Relaxed crystal structures

CoSe2 (P-3m1), relaxed in r2SCAN+rVV10:
{"group": "P-3m1", "cell": {"a": 3.449, "c": 5.168}, "sites": [["Co", "1a", 0, 0, 0], ["Se", "2d", "1/3", "2/3", 0.2429]]}

Co8TaSe18 (R-3m), relaxed in r2SCAN+rVV10:
{"group": "R-3m", "cell": {"a": 10.281, "c": 16.442}, "sites": [["Ta", "3a", 0, 0, 0], ["Co", "18f", 0.3228, 0, 0], ["Co", "6c", 0, 0, 0.3255], ["Se", "18h", 0.1168, 0.8832, 0.0906], ["Se", "18h", 0.4438, 0.5562, 0.0706], ["Se", "18h", 0.7797, 0.2203, 0.0794]]}

Co8TiSe18 (R-3m), relaxed in r2SCAN+rVV10:
{"group": "R-3m", "cell": {"a": 10.291, "c": 16.221}, "sites": [["Ti", "3a", 0, 0, 0], ["Co", "18f", 0.3233, 0, 0], ["Co", "6c", 0, 0, 0.3251], ["Se", "18h", 0.1157, 0.8843, 0.0896], ["Se", "18h", 0.4437, 0.5563, 0.0717], ["Se", "18h", 0.7799, 0.2201, 0.0799]]}

Co24TaSe50 (C2/m), relaxed in r2SCAN+rVV10:
{"group": "C2/m", "cell": {"a": 12.111, "b": 17.235, "c": 13.028, "beta": 95.88}, "sites": [["Ta", "2a", 0, 0, 0], ["Co", "4g", 0, 0.1934, 0], ["Co", "4g", 0, 0.3984, 0], ["Co", "8j", 0.0964, 0.0964, 0.8064], ["Co", "8j", 0.0992, 0.2989, 0.7996], ["Co", "4i", 0.0989, 0.5, 0.7966], ["Co", "4i", 0.1969, 0, 0.5985], ["Co", "8j", 0.1982, 0.1972, 0.5982], ["Co", "8j", 0.1986, 0.3987, 0.5972], ["Se", "4i", 0.1813, 0, 0.9168], ["Se", "8j", 0.1623, 0.1998, 0.9143], ["Se", "8j", 0.1596, 0.3994, 0.9118], ["Se", "8j", 0.077, 0.1045, 0.1259], ["Se", "8j", 0.0619, 0.2973, 0.1121], ["Se", "4i", 0.0595, 0.5, 0.1143], ["Se", "8j", 0.2577, 0.0995, 0.7163], ["Se", "8j", 0.2583, 0.2985, 0.7111], ["Se", "4i", 0.2588, 0.5, 0.7098], ["Se", "4i", 0.9633, 0, 0.3153], ["Se", "8j", 0.9615, 0.1966, 0.313], ["Se", "8j", 0.9646, 0.3987, 0.3163], ["Se", "4i", 0.3625, 0, 0.5173], ["Se", "8j", 0.3633, 0.2017, 0.517], ["Se", "8j", 0.3639, 0.4012, 0.5177]]}

Co3Se4 (P-3m1), relaxed in r2SCAN+rVV10:
{"group": "P-3m1", "cell": {"a": 3.564, "c": 10.403}, "sites": [["Co", "1a", 0, 0, 0], ["Co", "2c", 0, 0, 0.2572], ["Se", "2d", "1/3", "2/3", 0.1366], ["Se", "2d", "2/3", "1/3", 0.3723]]}

Co24TaSe50 (P-3m1), relaxed in r2SCAN+rVV10:
{"group": "P-3m1", "cell": {"a": 17.225, "c": 5.268}, "sites": [["Ta", "1a", 0, 0, 0], ["Co", "6g", 0.1957, 0, 0], ["Co", "6g", 0.3998, 0, 0], ["Co", "6i", 0.2011, 0.7989, 0.0022], ["Co", "6i", 0.4004, 0.5996, 0.0034], ["Se", "2d", "2/3", "1/3", 0.2309], ["Se", "6i", 0.0706, 0.9294, 0.2725], ["Se", "6i", 0.2668, 0.7332, 0.2462], ["Se", "6i", 0.4672, 0.5328, 0.2423], ["Se", "6i", 0.8653, 0.1347, 0.2333], ["Se", "12j", 0.0654, 0.3317, 0.2349], ["Se", "12j", 0.4676, 0.1339, 0.2389]]}

Co20TaSe42 (R-3), relaxed in r2SCAN+rVV10:
{"group": "R-3", "cell": {"a": 15.791, "c": 15.843}, "sites": [["Ta", "3a", 0, 0, 0], ["Co", "6c", 0, 0, 0.3353], ["Co", "18f", 0.1834, 0.9532, -0.0001], ["Co", "18f", 0.4269, 0.1414, -0.0004], ["Co", "18f", 0.3781, 0.903, 0.0005], ["Se", "18f", 0.0999, 0.1491, 0.0929], ["Se", "18f", 0.6719, 0.0032, 0.0778], ["Se", "18f", 0.4772, 0.047, 0.0765], ["Se", "18f", 0.2857, 0.0943, 0.0796], ["Se", "18f", 0.7161, 0.2396, 0.0772], ["Se", "18f", 0.141, 0.3769, 0.0791], ["Se", "18f", 0.3807, 0.5701, 0.081]]}

Co20TaSe42 (P-3), relaxed in r2SCAN+rVV10:
{"group": "P-3", "cell": {"a": 15.784, "c": 5.288}, "sites": [["Ta", "1a", 0, 0, 0], ["Co", "2d", "1/3", "2/3", 0.0029], ["Co", "6g", 0.1859, 0.9534, 0.0001], ["Co", "6g", 0.43, 0.143, -0.0012], ["Co", "6g", 0.3813, 0.9051, 0.0011], ["Se", "6g", 0.1008, 0.1511, 0.2723], ["Se", "6g", 0.6689, 0.0014, 0.2334], ["Se", "6g", 0.4775, 0.0485, 0.2406], ["Se", "6g", 0.2884, 0.0961, 0.2332], ["Se", "6g", 0.7141, 0.2387, 0.2357], ["Se", "6g", 0.1415, 0.3791, 0.2339], ["Se", "6g", 0.3815, 0.5714, 0.2449]]}

Co20TaSe42 (P-3), relaxed in r2SCAN+rVV10:
{"group": "P-3", "cell": {"a": 15.942, "c": 5.133}, "sites": [["Ta", "1b", 0, 0, 0.5], ["Co", "2d", "1/3", "2/3", 0.0004], ["Co", "6g", 0.1918, 0.9522, 0.0003], ["Co", "6g", 0.4295, 0.1432, 0.0043], ["Co", "6g", 0.3834, 0.9047, 0.0007], ["Se", "6g", 0.1023, 0.1536, 0.2476], ["Se", "6g", 0.6655, 0.0009, 0.2368], ["Se", "6g", 0.4764, 0.0479, 0.245], ["Se", "6g", 0.2874, 0.0961, 0.2446], ["Se", "6g", 0.7135, 0.2384, 0.2401], ["Se", "6g", 0.1427, 0.3825, 0.2374], ["Se", "6g", 0.3799, 0.5707, 0.2449]]}
